Relaxed structures: V(110) on MgO(110) (rock salt structure)

The metal film is strained to fit the substrate, and the learned potential PET-MAD placed it. DFT then relaxed the substrate's upper half and the film's two nearest planes, with the rest of the film rigid.

The substrate's slab alone (18 Mg and 18 O atoms), relaxed in r2SCAN+rVV10:
36
Lattice="2.9665 4.1952 0 -5.9329 4.1952 0 0 0 27.0667" pbc="T T F"
O -2.969 2.1 5.5
O -0.003 2.1 5.5
O -2.969 6.295 5.5
Mg -2.969 4.195 5.569
Mg -0.003 4.195 5.569
Mg 2.964 4.195 5.569
Mg -1.484 2.097 6.87
Mg 1.482 2.097 6.87
O -4.452 4.196 6.916
O -1.485 4.196 6.916
O 1.481 4.196 6.916
Mg -1.484 6.293 6.87
Mg 0 0 8.44
O -2.967 2.098 8.44
O 0 2.098 8.44
Mg -2.967 4.195 8.44
Mg 0 4.195 8.44
O -2.967 6.293 8.44
Mg -1.484 2.098 9.871
Mg 1.482 2.098 9.871
O -4.451 4.195 9.888
O -1.484 4.195 9.888
O 1.482 4.195 9.888
Mg -1.484 6.293 9.871
O -0.002 2.098 11.402
O -2.968 6.293 11.402
O -0.002 6.293 11.402
Mg -2.968 4.195 11.456
Mg -0.002 4.195 11.456
Mg 2.965 4.195 11.456
Mg -1.485 2.098 12.739
Mg 1.481 2.098 12.739
Mg -1.485 6.293 12.739
O -4.452 4.195 12.82
O -1.485 4.195 12.82
O 1.481 4.195 12.82

The strained film alone (24 V atoms), relaxed in r2SCAN+rVV10:
24
Lattice="2.9665 4.1952 0 -5.9329 4.1952 0 0 0 27.0667" pbc="T T F"
V -1.254 1.022 15.261
V 0.23 3.119 15.261
V -2.242 3.819 15.261
V -4.714 4.518 15.261
V -0.759 5.916 15.261
V -3.231 6.615 15.261
V 0.723 1.722 17.251
V -1.749 2.421 17.251
V -4.221 3.12 17.251
V 2.206 3.819 17.251
V -0.266 4.519 17.251
V -2.738 5.218 17.251
V -1.254 1.024 19.332
V 0.229 3.121 19.332
V -2.243 3.821 19.332
V -4.715 4.52 19.332
V -0.76 5.918 19.332
V -3.232 6.617 19.332
V 0.724 1.723 21.436
V -1.748 2.422 21.436
V -4.22 3.121 21.436
V 2.207 3.821 21.436
V -0.265 4.52 21.436
V -2.737 5.219 21.436
